Relaxed point defects in Hg2ZnS3 (Cmc21)

Each is one defect in a periodic cell, named by the atoms that it adds and removes. Nearby atoms may have rearranged, and its site needn't be the most stable one. Unless it was free, the lattice is the bulk crystal's, which may come from another functional.

Na in place of one Hg atom (Hg15NaS24Zn8, charge +1), relaxed in r2SCAN:
48
Lattice="0 7.0347 -6.6259 0 7.0347 6.6259 12.163 0 0" pbc="T T T"
S 6.075 7.963 -4.342
S 0.013 4.582 -4.244
S 4.253 4.616 -4.071
S 10.258 8.318 -4.066
S 8.037 4.764 -3.997
S 1.857 8.277 -3.715
Hg 2.159 5.836 -3.475
Hg 4.125 9.27 -3.402
Zn 6.087 5.859 -3.349
Hg 8.009 9.32 -3.315
Hg 10.226 5.915 -3.225
Zn 12.101 9.47 -3.246
S 11.894 2.653 -1.047
S 6.087 6.045 -1.011
S 6.395 12.923 -1.036
S 3.864 1.341 -0.9
S 12.082 9.586 -0.921
S 7.74 2.282 -0.759
S 1.845 5.74 -0.819
S 4.179 9.298 -0.772
S 7.965 9.313 -0.765
S 10.353 12.967 -0.77
S 10.234 5.818 -0.691
Zn 6.04 0.891 -0.054
Hg 1.938 8.222 -0.127
Hg 4.415 11.676 -0.056
Hg 10.019 1.389 0.016
Hg 8.037 4.696 -0.005
Zn 12.12 4.664 0.029
Zn 6.091 8.184 -0.032
Hg 10.099 8.197 0.066
Hg 8.302 11.692 0.109
Hg 4.046 5.23 0.166
Zn 11.705 11.483 0.2
Na 1.499 1.497 0.384
S 6.091 7.982 2.296
S 0.117 4.543 2.387
S 8.051 4.715 2.53
S 1.753 8.334 2.452
S 4.255 4.728 2.582
S 10.211 8.274 2.597
Hg 4.018 9.193 3.198
Hg 10.234 5.804 3.276
Zn 6.186 5.865 3.268
Hg 2.041 5.954 3.3
Hg 8.009 9.34 3.326
Zn 12.056 9.48 3.313
S 2.786 6.574 5.769

Na in place of one Hg atom (Hg31NaS48Zn16, charge -1), relaxed in r2SCAN:
96
Lattice="12.163 -7.0347 0 -12.163 -7.0347 0 0 -7.0347 -13.2519" pbc="T T T"
Hg -1.959 -12.88 -13.246
S -0.003 -16.603 -10.924
S -6.077 -13.071 -10.918
S 6.086 -13.079 -10.915
S 0.009 -9.57 -10.919
S -4.189 -16.339 -10.683
S 4.194 -16.334 -10.683
S -1.891 -12.819 -10.669
S 1.899 -12.823 -10.686
S 10.277 -12.816 -10.693
S -4.183 -9.299 -10.684
S 4.19 -9.306 -10.683
S -10.289 -12.802 -10.638
Hg -1.964 -15.281 -9.952
Hg 1.971 -15.287 -9.956
Zn -6.085 -15.198 -9.953
Hg -8.1 -11.774 -9.963
Hg 8.066 -11.763 -9.953
Hg -1.954 -8.232 -9.961
Hg 1.97 -8.184 -9.969
Zn 0.012 -18.725 -9.92
Zn 6.082 -15.205 -9.948
Hg -4.119 -11.755 -9.946
Zn 0.008 -11.684 -9.946
Hg 4.115 -11.748 -9.948
S 0.005 -11.551 -7.605
S -6.082 -8.035 -7.605
S 6.082 -8.029 -7.605
S -0.009 -4.506 -7.573
S -1.897 -15.326 -7.377
S 1.895 -15.325 -7.379
S -7.965 -11.805 -7.366
S -4.186 -11.804 -7.373
S 4.19 -11.81 -7.375
S 7.977 -11.807 -7.377
S -1.897 -8.291 -7.383
S 1.897 -8.296 -7.374
Zn -0.001 -16.449 -6.625
Zn -6.08 -12.938 -6.628
Hg -1.968 -12.872 -6.637
Hg 1.974 -12.874 -6.612
Zn 6.084 -12.944 -6.641
Hg -8.052 -9.36 -6.624
Hg -4.113 -9.352 -6.623
Zn 0.003 -9.419 -6.647
Hg 4.107 -9.354 -6.627
Hg 8.047 -9.354 -6.623
Hg -1.97 -5.839 -6.622
Hg 1.976 -5.839 -6.644
S 0.001 -9.544 -4.313
S -6.078 -6.045 -4.306
S 6.088 -6.036 -4.289
S 0.002 -2.52 -4.293
S -1.899 -12.827 -4.078
S 1.893 -12.815 -4.064
S -7.973 -9.295 -4.066
S -4.181 -9.309 -4.056
S 4.19 -9.299 -4.069
S 7.978 -9.301 -4.056
S -1.896 -5.788 -4.058
S 1.901 -5.785 -4.064
Hg -4.102 -11.762 -3.288
Hg 4.12 -11.758 -3.259
Zn -0.016 -11.667 -3.333
Zn -6.078 -8.165 -3.32
Hg -1.961 -8.246 -3.306
Hg 1.974 -8.242 -3.302
Zn 6.08 -8.163 -3.323
Hg 10.205 -8.238 -3.295
Hg -4.122 -4.727 -3.311
Hg 4.113 -4.709 -3.308
Zn 0.005 -4.648 -3.332
Hg -10.198 -8.237 -3.248
S -0.031 -11.494 -1.041
S -6.075 -8.039 -0.979
S 6.09 -8.026 -0.985
S 0.002 -4.552 -0.992
S 4.272 -11.802 -0.751
S -4.168 -11.832 -0.731
S -10.287 -8.348 -0.74
S -1.916 -8.283 -0.74
S 1.899 -8.293 -0.737
S 10.282 -8.297 -0.732
S -4.148 -4.767 -0.745
S 4.21 -4.786 -0.743
Na 1.981 -12.856 -0.018
Hg -1.858 -12.848 -0.034
Hg -4.123 -9.384 -0.012
Zn -0.02 -9.436 -0.033
Hg 4.126 -9.403 -0.02
Hg -8.095 -9.343 -0.02
Hg 8.051 -9.345 -0.012
Zn -6.049 -5.899 -0.021
Zn 6.098 -5.916 -0.009
Hg 1.99 -5.838 -0.014
Zn 0.018 -2.43 -0.022

One interstitial H atom (HHg16S24Zn8, charge +1), relaxed in r2SCAN:
49
Lattice="0 7.0347 -6.6259 0 7.0347 6.6259 12.163 0 0" pbc="T T T"
S 6.156 7.997 -4.32
S 1.965 8.613 -4.17
S 4.236 4.748 -4.082
S 7.98 4.766 -4.062
S 10.289 8.267 -4.088
Zn 6.11 5.903 -3.295
Hg 10.145 5.861 -3.268
Hg 8.134 9.369 -3.307
Zn 12.087 9.486 -3.322
Hg 2.016 5.299 -3.134
Hg 4.501 9.389 -3.113
S 12.134 2.533 -1.01
S 6.075 6.037 -0.971
S 12.1 9.552 -0.994
S 7.947 9.308 -0.757
S 1.893 12.746 -0.769
S 4.149 2.26 -0.75
S 7.959 2.275 -0.735
S 1.902 5.78 -0.7
S 10.254 5.78 -0.739
S 4.164 9.297 -0.659
S 10.261 12.816 -0.735
Hg 1.905 1.091 -0.201
Zn 6.057 1.137 -0.036
Hg 10.165 1.192 -0.026
Zn 12.137 4.64 -0.002
Hg 8.046 4.712 0.022
Zn 6.085 8.148 0.007
Hg 10.127 8.215 0.004
Hg 1.887 8.271 -0.033
Hg 8.057 11.741 0.01
Zn 12.144 11.665 -0.017
Hg 4.148 11.792 -0.026
Hg 4.17 4.689 0.057
H 2.204 2.832 2.017
S 12.083 4.57 2.336
S 6.114 8.022 2.335
S 12.123 11.56 2.328
S 1.89 8.297 2.543
S 4.176 4.755 2.612
S 7.954 4.761 2.576
S 10.232 8.3 2.552
Hg 1.925 5.85 3.268
Zn 6.075 5.916 3.305
Hg 10.119 5.889 3.342
Hg 4.15 9.285 3.308
Hg 8.046 9.383 3.348
Zn 12.124 9.403 3.27
S 6.099 6.046 5.643

One interstitial H atom (HHg16S24Zn8, charge -1), loosely relaxed in r2SCAN:
49
Lattice="0 7.0347 -6.6259 0 7.0347 6.6259 12.163 0 0" pbc="T T T"
S 6.095 8.014 -4.275
S 4.237 4.739 -4.061
S 1.951 8.253 -4.047
S 10.3 8.362 -3.989
S 7.88 4.715 -3.948
Hg 10.231 5.778 -3.654
Zn 0.067 9.448 -3.353
Hg 2.073 5.847 -3.26
Hg 8.08 9.346 -3.317
Hg 4.147 9.351 -3.274
Zn 6.068 5.91 -3.248
S 12.159 2.418 -1.027
S 10.368 5.765 -0.951
S 0.039 9.584 -1.009
S 6.083 6.008 -0.915
S 7.952 9.243 -0.763
S 1.895 12.786 -0.779
S 4.186 2.225 -0.726
S 7.979 2.27 -0.716
S 1.971 5.77 -0.722
S 4.185 9.279 -0.711
Zn 0.059 4.575 -0.131
Hg 8.215 4.776 -0.126
Hg 10.242 8.156 -0.081
Hg 1.951 1.145 0.024
Zn 6.096 1.107 0.008
Hg 10.181 1.194 -0.002
Zn 6.071 8.132 0.026
Hg 1.929 8.224 0.025
Hg 4.095 11.751 -0.002
Hg 4.141 4.649 0.079
Zn 0.062 11.634 0.095
Hg 7.966 11.617 0.064
S 10.208 12.765 0.191
S 0.075 4.399 2.148
S 6.083 8.024 2.363
S 10.255 8.387 2.409
S 0.242 11.445 2.428
S 7.993 4.781 2.515
S 4.214 4.754 2.624
S 1.93 8.197 2.587
Hg 1.845 5.727 3.249
Zn 6.099 5.912 3.314
Zn 0.004 9.32 3.268
Hg 4.097 9.34 3.33
Hg 8.121 9.306 3.325
Hg 9.994 5.707 3.533
H 11.266 6.249 4.349
S 6.105 6.02 5.655

One interstitial Ag atom (AgHg16S24Zn8), relaxed in r2SCAN with the lattice free:
49
Lattice="-0.0072 7.1181 -6.6433 0.0258 0.0322 13.3206 12.2683 -14.2265 13.31" pbc="T T T"
S 0.081 4.63 -4.264
S 0.015 2.528 -0.993
Zn 0.073 4.674 -0.1
Hg 2.01 1.228 -0.006
S 0.178 4.486 2.288
S 4.234 -2.332 2.543
S 8.007 -2.271 2.596
S 1.96 1.251 2.576
Hg 2.089 -1.188 3.332
Zn 6.084 -1.149 3.291
Zn 0.095 2.37 3.36
S 6.052 -0.954 5.644
S 0.046 2.569 5.699
S 8.056 -4.885 5.849
S 4.239 -4.805 5.902
S 1.936 -1.22 5.904
Hg 7.964 -2.414 6.364
Zn 6.135 -5.977 6.608
Hg 4.116 -2.353 6.682
Hg 2.042 1.242 6.657
Zn 0.05 4.696 6.703
Hg 10.28 -5.773 6.868
S 6.066 -6.144 8.961
S 7.693 -2.505 9.08
S 1.925 1.334 9.237
S 4.185 -2.255 9.255
S 10.356 -5.815 9.384
Hg 10.28 -8.378 9.907
Hg 4.149 -4.718 9.97
Hg 2.013 -1.085 10.029
Zn 6.072 -1.081 9.999
Zn 0.047 2.533 9.957
Hg 7.977 -4.947 10.095
S 6.127 -0.978 12.337
S 10.341 -8.467 12.569
S 4.259 -4.791 12.555
S 8.073 -4.836 12.624
S 1.914 -1.222 12.594
Hg 10.351 -6.012 13.155
Zn 6.138 -5.957 13.314
Hg 8.062 -2.35 13.295
Hg 4.129 -2.327 13.276
S 6.136 -6.086 15.662
S 10.405 -5.615 15.761
Hg 10.075 -9.301 15.861
Hg 8.126 -4.728 16.54
Hg 4.159 -4.737 16.647
Ag 10.455 -7.133 17.557
S 10.361 -8.383 19.537

One S vacancy (Hg16S23Zn8, charge +2), relaxed in r2SCAN:
47
Lattice="0 7.0347 -6.6259 0 7.0347 6.6259 12.163 0 0" pbc="T T T"
S 6.099 7.992 -4.319
S 4.231 4.763 -4.079
S 7.971 4.781 -4.079
S 10.305 8.23 -4.111
Zn 6.109 5.902 -3.278
Hg 8.112 9.313 -3.334
Hg 2.001 5.26 -3.163
Hg 10.116 5.821 -3.203
Hg 4.626 9.598 -3.181
Zn 11.686 9.705 -3.145
S 12.124 2.529 -1.011
S 6.101 6.041 -0.971
S 12.133 9.575 -0.939
S 7.961 9.309 -0.776
S 10.269 12.814 -0.758
S 4.207 2.312 -0.747
S 7.954 2.288 -0.742
S 1.886 5.779 -0.73
S 10.266 5.784 -0.698
S 4.179 9.304 -0.743
S 1.911 12.796 -0.684
Hg 2.003 1.198 -0.547
Hg 10.134 1.171 -0.071
Zn 6.083 1.117 -0.035
Zn 12.152 4.634 -0.008
Hg 8.049 4.711 0.041
Hg 4.144 4.767 0.01
Hg 1.959 8.237 -0.026
Zn 6.092 8.155 -0.013
Hg 10.124 8.222 0.029
Hg 8.061 11.739 -0.007
Zn 12.14 11.708 0.016
Hg 4.184 11.771 -0.017
S 0.014 4.536 2.332
S 6.136 8.03 2.313
S 12.095 11.571 2.347
S 1.904 8.3 2.547
S 7.967 4.735 2.588
S 4.161 4.824 2.569
S 10.238 8.286 2.567
Zn 12.122 9.412 3.247
Zn 6.102 5.933 3.292
Hg 10.138 5.875 3.306
Hg 4.197 9.314 3.265
Hg 8.055 9.401 3.336
Hg 1.932 5.857 3.368
S 6.102 6.047 5.628

One S vacancy (Hg16S23Zn8), relaxed in r2SCAN:
47
Lattice="0 7.0347 -6.6259 0 7.0347 6.6259 12.163 0 0" pbc="T T T"
S 6.054 8.003 -4.322
S 0.163 4.64 -4.221
S 8.04 4.742 -4.078
S 4.206 4.755 -4.099
S 10.24 8.286 -4.077
Hg 2.122 6.362 -3.552
Hg 3.635 8.95 -3.561
Zn 6.13 5.869 -3.379
Hg 10.25 5.793 -3.279
Hg 7.946 9.343 -3.314
Zn 11.679 9.753 -3.159
S 1.878 5.833 -0.953
S 6.066 5.994 -1.018
S 4.145 9.253 -0.981
S 0.256 2.458 -0.864
S 0.003 9.593 -0.946
S 8.022 2.229 -0.782
S 4.18 2.236 -0.698
S 10.268 5.776 -0.716
S 7.966 9.292 -0.739
S 10.282 12.847 -0.723
S 1.911 12.874 -0.678
Hg 10.336 1.296 -0.078
Zn 0.03 4.62 -0.08
Zn 6.032 8.141 -0.093
Zn 6.127 1.099 -0.038
Hg 8.023 4.671 -0.006
Hg 4.026 4.755 -0.018
Hg 2.059 8.167 0.035
Hg 10.191 8.226 0.048
Hg 4.118 11.635 -0.041
Hg 8.043 11.777 -0.037
Zn 0.009 11.71 0.062
Hg 2.352 0.973 0.694
S 0.045 4.593 2.312
S 5.978 7.979 2.273
S 4.118 4.566 2.55
S 8.002 4.778 2.566
S 1.878 8.29 2.551
S 10.312 8.403 2.613
Zn 6.014 5.814 3.231
Hg 10.204 5.955 3.323
Hg 7.945 9.299 3.255
Hg 2.089 5.878 3.394
Hg 4.051 9.375 3.379
Zn 0.078 9.526 3.42
S 6.051 6.009 5.584

One S vacancy (Hg16S23Zn8, charge +1, atomic moments summing to 0.6 μB), relaxed in r2SCAN:
47
Lattice="0 7.0347 -6.6259 0 7.0347 6.6259 12.163 0 0" pbc="T T T"
S 6.089 8.06 -4.276
S 4.201 4.787 -4.072
S 7.966 4.788 -4.069
S 1.958 8.278 -4.056
S 10.207 8.274 -4.081
Zn 0 9.365 -3.952
Hg 2 5.825 -3.313
Hg 10.162 5.834 -3.304
Zn 6.083 5.936 -3.324
Hg 4.185 9.4 -3.193
Hg 7.997 9.397 -3.181
S 6.082 6.059 -0.988
S 0.001 2.443 -0.912
S 4.223 2.297 -0.756
S 7.945 2.292 -0.763
S 1.876 5.764 -0.764
S 10.281 5.759 -0.758
S 10.235 12.741 -0.778
S 1.939 12.759 -0.762
S 4.032 9.184 -0.676
S 8.137 9.184 -0.666
Hg 10.079 1.141 -0.065
Zn 0 4.597 -0.052
Zn 6.084 1.114 0.01
Hg 2.085 1.165 -0.035
Hg 8.024 4.74 0.008
Hg 4.125 4.753 0.005
Zn 6.083 8.193 -0.041
Hg 4.188 11.609 -0.006
Hg 7.978 11.618 -0.002
Hg 1.529 8.183 0.051
Hg 10.632 8.173 0.052
Zn 0.005 12.128 0.189
S 0.006 4.564 2.309
S 6.083 8.029 2.309
S 12.161 11.541 2.377
S 4.197 4.769 2.571
S 7.97 4.765 2.574
S 1.9 8.327 2.602
S 10.268 8.331 2.599
Hg 2.015 5.865 3.28
Zn 6.085 5.927 3.315
Hg 10.154 5.868 3.26
Hg 4.165 9.388 3.3
Hg 7.997 9.39 3.294
Zn 0.004 9.396 3.385
S 6.084 6.022 5.658

One S vacancy (Hg16S23Zn8, charge -2), loosely relaxed in r2SCAN:
47
Lattice="0 7.0347 -6.6259 0 7.0347 6.6259 12.163 0 0" pbc="T T T"
Hg 1.214 7.99 -5.375
S 6.172 7.968 -4.368
S 8.071 4.724 -4.057
S 10.128 8.264 -4.128
S 4.238 4.741 -4.002
Hg 10.405 5.765 -3.468
Zn 12.025 9.419 -3.513
Zn 6.164 5.869 -3.368
Hg 3.869 9.202 -3.416
Hg 7.948 9.359 -3.278
Hg 2.767 6.799 -3.09
S 0.105 9.514 -1.168
S 0.044 2.522 -1.087
S 6.047 6.045 -0.989
S 7.97 2.258 -0.82
S 1.911 5.793 -0.779
S 10.267 5.793 -0.841
S 10.273 12.787 -0.795
S 7.982 9.298 -0.713
S 4.24 9.413 -0.675
S 1.835 12.982 -0.699
S 4.042 2.112 -0.604
Zn 6.064 1.136 -0.074
Hg 10.261 1.257 -0.14
Hg 4.076 4.555 -0.076
Zn 12.155 4.608 -0.139
Hg 8.05 4.716 -0.076
Hg 10.283 8.252 -0.134
Zn 0.047 11.623 -0.074
Hg 2.115 8.21 0.048
Zn 6.054 8.168 0.03
Hg 8.018 11.794 -0.002
Hg 3.925 11.818 0.081
S 0.06 4.515 2.244
S 0.205 11.588 2.249
S 5.984 7.975 2.368
S 7.989 4.764 2.525
S 10.285 8.275 2.46
S 4.159 4.634 2.57
S 1.876 8.279 2.564
Hg 8.021 9.272 3.212
Zn 12.135 9.517 3.231
Zn 6.057 5.826 3.299
Hg 10.252 5.828 3.259
Hg 2.038 5.864 3.415
Hg 4.02 9.389 3.522
S 6.039 6.003 5.631

One S vacancy (Hg16S23Zn8, charge -1, atomic moments summing to 0.7 μB), loosely relaxed in r2SCAN:
47
Lattice="0 7.0347 -6.6259 0 7.0347 6.6259 12.163 0 0" pbc="T T T"
S 6.066 8.004 -4.324
S 0.214 4.657 -4.24
S 8.047 4.747 -4.074
S 4.21 4.769 -4.081
S 10.245 8.281 -4.082
Hg 2.16 6.438 -3.504
Hg 3.597 8.874 -3.488
Zn 6.129 5.877 -3.377
Hg 10.285 5.781 -3.312
Hg 7.948 9.348 -3.322
Zn 11.706 9.732 -3.168
S 6.064 6.008 -1.013
S 0.02 9.58 -0.954
S 0.181 2.488 -0.915
S 1.881 5.813 -0.891
S 4.179 9.289 -0.894
S 8.008 2.231 -0.778
S 4.168 2.222 -0.723
S 10.26 5.775 -0.737
S 7.965 9.288 -0.738
S 10.286 12.831 -0.725
S 1.901 12.869 -0.733
Hg 10.31 1.275 -0.094
Zn 0.018 4.63 -0.079
Zn 6.037 8.14 -0.054
Zn 6.097 1.111 -0.039
Hg 4.039 4.696 -0.019
Hg 8.017 4.681 -0.015
Hg 2.099 8.161 0.047
Hg 10.201 8.224 0.023
Zn 0.043 11.709 0.038
Hg 4.072 11.675 -0.018
Hg 8.032 11.776 -0.04
Hg 2.131 1.084 0.675
S 0.043 4.577 2.302
S 5.999 7.962 2.3
S 4.16 4.518 2.557
S 8.014 4.784 2.567
S 1.883 8.277 2.564
S 10.315 8.401 2.598
Zn 6.014 5.798 3.248
Hg 10.226 5.95 3.315
Hg 7.959 9.302 3.256
Hg 2.134 5.836 3.364
Hg 4.062 9.392 3.367
Zn 0.079 9.54 3.376
S 6.054 6.016 5.593

Hg in place of one Zn atom (Hg17S24Zn7, charge +2), loosely relaxed in r2SCAN:
48
Lattice="0 7.0347 -6.6259 0 7.0347 6.6259 12.163 0 0" pbc="T T T"
S 12.141 4.565 -4.275
S 5.874 8.005 -4.32
S 1.598 9.248 -4.298
S 9.898 8.051 -4.243
S 4.274 4.682 -4.149
S 7.958 4.792 -4.036
Hg 4.08 9.536 -3.401
Zn 6.059 5.919 -3.306
Hg 7.802 9.272 -3.298
Hg 2.092 5.293 -3.222
Hg 10.153 5.693 -3.122
Hg 11.395 9.049 -2.712
S 0.023 2.532 -1.106
S 6.146 6.074 -0.997
S 4.252 9.338 -0.851
S 4.228 2.294 -0.79
S 1.981 5.799 -0.794
S 8.017 9.333 -0.771
S 7.972 2.266 -0.711
S 10.294 12.815 -0.679
S 1.947 12.885 -0.716
S 10.378 5.746 -0.6
S 0.05 9.537 -0.547
Hg 10.257 1.268 -0.167
Hg 2.002 1.244 -0.095
Zn 0.157 4.575 -0.051
Zn 6.124 8.195 -0.055
Hg 4.177 11.773 -0.096
Zn 6.075 1.116 -0.02
Hg 4.218 4.715 -0.012
Hg 8.073 4.714 -0.044
Hg 2.194 8.206 -0.019
Zn 0.068 11.779 0.012
Hg 8.051 11.747 0.064
Hg 10.028 8.135 0.184
S 0.551 4.037 2.236
S 6.133 8.026 2.276
S 7.997 4.681 2.537
S 4.272 4.907 2.523
S 1.89 8.259 2.528
S 10.206 8.306 2.673
Zn 0.001 9.415 3.197
Hg 2.049 5.882 3.343
Zn 6.179 5.935 3.285
Hg 4.144 9.238 3.293
Hg 7.913 9.44 3.382
Hg 9.786 6.019 3.536
S 6.159 6.054 5.615

Hg in place of one Zn atom (Hg33S48Zn15), relaxed in r2SCAN:
96
Lattice="12.163 -7.0347 0 -12.163 -7.0347 0 0 -7.0347 -13.2519" pbc="T T T"
Hg -8.044 -16.386 -13.248
Hg -4.116 -16.384 -13.246
Hg 4.117 -16.387 -13.247
Hg 8.045 -16.384 -13.248
Hg -1.97 -12.868 -13.249
Hg 1.97 -12.866 -13.247
S -0.002 -16.391 -10.985
S -6.043 -13.085 -10.93
S 6.047 -13.085 -10.93
S 0.002 -9.546 -10.913
S -4.177 -16.337 -10.677
S 4.179 -16.337 -10.677
S -10.108 -12.907 -10.748
S 10.112 -12.906 -10.747
S -1.895 -12.778 -10.685
S 1.898 -12.781 -10.685
S -4.223 -9.313 -10.685
S 4.226 -9.314 -10.684
Hg 0.004 -18.696 -9.93
Zn -6.063 -15.193 -9.946
Hg -2.002 -15.218 -9.92
Hg 2 -15.227 -9.923
Zn 6.067 -15.192 -9.946
Hg 4.113 -11.75 -9.93
Hg -7.987 -11.748 -9.93
Hg -4.112 -11.749 -9.93
Zn 0.004 -11.666 -9.941
Hg 7.991 -11.749 -9.93
Hg -1.993 -8.283 -9.933
Hg 1.997 -8.286 -9.932
S 0.001 -11.55 -7.598
S -6.086 -8.032 -7.605
S 6.087 -8.032 -7.605
S -1.89 -15.324 -7.358
S 1.895 -15.323 -7.361
S -7.963 -11.805 -7.364
S -4.18 -11.808 -7.365
S 4.185 -11.81 -7.364
S 7.968 -11.804 -7.365
S -1.895 -8.294 -7.367
S 1.9 -8.293 -7.367
S 0.001 -4.529 -7.401
Zn 0.004 -16.432 -6.583
Zn -6.07 -12.943 -6.636
Hg -1.965 -12.869 -6.617
Hg 1.967 -12.868 -6.618
Zn 6.077 -12.944 -6.636
Hg -8.05 -9.353 -6.618
Hg -4.121 -9.354 -6.629
Zn 0.003 -9.424 -6.633
Hg 4.123 -9.357 -6.629
Hg 8.052 -9.351 -6.618
Hg -2.014 -5.863 -6.579
Hg 2.018 -5.862 -6.578
S 0.001 -9.549 -4.289
S -6.077 -6.035 -4.295
S 6.08 -6.035 -4.295
S 0.001 -2.497 -4.252
S -7.967 -9.297 -4.054
S -4.192 -9.294 -4.067
S 4.195 -9.295 -4.066
S 7.97 -9.297 -4.054
S -1.892 -12.808 -4.047
S 1.894 -12.808 -4.049
S -1.9 -5.776 -4.018
S 1.903 -5.777 -4.018
Hg -4.119 -11.746 -3.326
Zn 0.002 -11.67 -3.308
Hg 4.121 -11.746 -3.327
Hg -10.176 -8.229 -3.308
Zn -6.077 -8.154 -3.322
Hg -1.976 -8.238 -3.326
Hg 1.978 -8.24 -3.325
Zn 6.082 -8.153 -3.322
Hg 10.178 -8.227 -3.308
Hg -4.122 -4.713 -3.303
Hg 4.124 -4.712 -3.302
Zn 0.002 -4.634 -3.309
S 0 -11.537 -0.962
S -6.082 -8.029 -0.981
S 6.082 -8.029 -0.981
S 0 -4.513 -0.966
S -4.206 -11.791 -0.763
S 4.21 -11.793 -0.763
S -1.912 -8.277 -0.765
S 1.915 -8.276 -0.765
S -10.262 -8.298 -0.746
S 10.266 -8.3 -0.745
S -4.183 -4.765 -0.742
S 4.187 -4.767 -0.741
Hg -1.989 -12.871 -0.054
Hg 1.99 -12.869 -0.055
Zn 0.002 -9.377 -0.062
Zn -6.072 -5.906 -0.017
Zn 6.076 -5.906 -0.017
Zn 0.003 -2.385 -0.008

One interstitial Hg atom (Hg17S24Zn8, charge +2), loosely relaxed in r2SCAN:
49
Lattice="0 7.0347 -6.6259 0 7.0347 6.6259 12.163 0 0" pbc="T T T"
S 5.9 7.9 -4.418
S 4.117 4.675 -4.094
S 7.922 4.719 -4.131
S 1.924 8.22 -4.15
S 10.416 8.185 -4.144
Zn 5.989 5.77 -3.391
Zn 0.125 9.402 -3.378
Hg 10.142 5.531 -3.328
Hg 1.993 5.831 -3.267
Hg 3.931 9.413 -3.305
Hg 7.199 8.682 -2.632
S 0.095 9.571 -1.057
S 0.105 2.536 -1.049
S 5.999 6.06 -1.047
S 4.258 2.241 -0.763
S 8.105 2.277 -0.767
S 10.309 5.745 -0.813
S 4.252 9.298 -0.771
S 1.925 12.805 -0.817
S 10.298 12.757 -0.805
S 1.918 5.8 -0.749
S 8.04 9.236 -0.515
Hg 7.988 4.784 -0.264
Hg 10.372 1.132 -0.159
Hg 2.045 1.156 -0.078
Zn 6.205 1.154 -0.145
Hg 10.453 8.137 -0.079
Zn 0.058 11.668 -0.062
Hg 8.052 11.821 -0.083
Zn 0.052 4.626 -0.045
Hg 4.064 4.641 -0.045
Hg 2.05 8.245 -0.02
Hg 4.081 11.731 -0.002
Zn 6.023 8.1 0.145
S 0.046 4.499 2.289
S 0.05 11.598 2.266
S 8.09 5.215 2.373
S 6.022 7.997 2.42
Hg 9.154 3.134 2.482
S 4.233 4.734 2.514
S 1.875 8.253 2.514
S 10.305 8.432 2.468
Zn 0.06 9.491 3.244
Hg 2.049 5.832 3.266
Zn 6.046 5.869 3.342
Hg 10.52 6.116 3.334
Hg 4.017 9.318 3.335
Hg 8.019 9.29 3.27
S 6.074 6.017 5.642

One interstitial Hg atom (Hg17S24Zn8), loosely relaxed in r2SCAN:
49
Lattice="0 7.0347 -6.6259 0 7.0347 6.6259 12.163 0 0" pbc="T T T"
S 6.116 8.061 -4.301
S 7.988 4.749 -4.085
S 1.922 8.296 -4.05
S 4.197 4.817 -4.036
S 10.318 8.103 -3.969
Hg 1.942 5.848 -3.354
Zn 6.125 5.925 -3.377
Hg 10.259 5.696 -3.27
Zn 0.03 9.425 -3.32
Hg 4.134 9.353 -3.312
Hg 8.067 9.357 -3.257
S 0.031 2.501 -1.033
S 6.002 6.079 -1.028
S 0.034 9.559 -0.991
S 7.902 2.222 -0.866
S 5.999 13.089 -0.922
S 1.91 5.81 -0.784
S 4.179 9.302 -0.758
S 10.25 12.698 -0.791
S 4.168 2.288 -0.729
S 10.265 5.788 -0.75
S 7.981 9.297 -0.713
S 1.906 12.845 -0.664
Hg 10.15 0.999 -0.133
Hg 10.232 8.21 -0.087
Zn 6.055 1.146 -0.012
Hg 1.953 1.234 0.021
Zn 0.071 4.659 -0.03
Hg 4.059 4.71 0.036
Hg 7.83 4.752 -0.045
Hg 1.974 8.23 0.028
Zn 6.068 8.179 -0.014
Zn 0.03 11.658 -0.018
Hg 4.077 11.703 0.05
Hg 7.956 11.748 -0.007
Hg 10.009 3.493 1.263
S 6.007 8.053 2.307
S 0.054 11.485 2.299
S 0.203 4.593 2.399
S 10.281 8.302 2.506
S 4.22 4.76 2.575
S 1.952 8.299 2.565
S 7.84 4.87 2.687
Hg 8.024 9.32 3.224
Hg 10.192 5.892 3.261
Zn 0.037 9.382 3.276
Hg 4.12 9.435 3.343
Hg 2.114 5.912 3.429
Zn 5.988 6.003 3.391

One interstitial Hg atom (Hg17S24Zn8, charge +1, atomic moments summing to 0.7 μB), relaxed in r2SCAN:
49
Lattice="0 7.0347 -6.6259 0 7.0347 6.6259 12.163 0 0" pbc="T T T"
S 6.09 8.046 -4.315
S 4.193 4.79 -4.062
S 7.968 4.773 -4.064
S 1.926 8.29 -4.063
S 10.291 8.203 -3.994
Hg 1.974 5.85 -3.355
Zn 6.085 5.927 -3.362
Hg 10.219 5.709 -3.3
Zn 0.06 9.401 -3.286
Hg 4.125 9.351 -3.299
Hg 7.968 9.305 -3.19
S 0.024 2.509 -1.009
S 5.983 6.092 -1.02
S 0.034 9.545 -0.97
S 7.953 2.237 -0.815
S 1.935 5.825 -0.79
S 10.263 5.767 -0.751
S 4.194 9.312 -0.753
S 10.24 12.676 -0.764
S 4.186 2.268 -0.742
S 7.99 9.286 -0.678
S 1.895 12.834 -0.707
Hg 10.197 0.98 -0.177
Zn 0.107 4.68 -0.063
Hg 7.807 4.765 -0.083
Hg 10.241 8.205 -0.052
Zn 6.076 1.131 -0.023
Hg 1.975 1.216 0.017
Hg 4.057 4.681 0.023
Hg 2 8.242 0.027
Zn 6.067 8.184 0.012
Zn 0.036 11.652 -0.013
Hg 4.084 11.724 0.023
Hg 7.931 11.743 0.01
Hg 10.01 3.496 1.263
S 6.038 8.043 2.331
S 0.039 11.529 2.312
S 0.125 4.555 2.369
S 10.276 8.324 2.529
S 4.2 4.753 2.563
S 7.91 4.812 2.644
S 1.924 8.309 2.566
Hg 8.02 9.345 3.244
Zn 6.012 5.964 3.34
Hg 10.206 5.956 3.329
Zn 0.027 9.419 3.286
Hg 4.116 9.417 3.335
Hg 2.111 5.93 3.4
S 6.03 6.048 5.659
